Relaxed crystal structures

LiMgAlMo3O12 (R-3), relaxed in HSE06:
{"group": "R-3", "cell": {"a": 9.242, "c": 21.573}, "sites": [["Li", "3a", 0, 0, 0], ["Li", "3b", 0, 0, 0.5], ["Al", "6c", 0, 0, 0.1344], ["Mg", "6c", 0, 0, 0.6342], ["Mo", "18f", 0.2904, 0.0033, 0.247], ["O", "18f", 0.1725, 0.0073, 0.184], ["O", "18f", 0.1704, 0.1538, 0.081], ["O", "18f", -0.001, -0.1876, 0.6861], ["O", "18f", -0.1574, -0.1841, 0.5727]]}

LiYMo2O8 (I-4), relaxed in HSE06:
{"group": "I-4", "cell": {"a": 5.139, "c": 11.099}, "sites": [["Mo", "2a", 0, 0, 0], ["Mo", "2d", 0, 0.5, 0.75], ["Li", "2b", 0, 0, 0.5], ["Y", "2c", 0, 0.5, 0.25], ["O", "8g", 0.1491, 0.7565, 0.0881], ["O", "8g", 0.843, 0.7466, 0.6667]]}
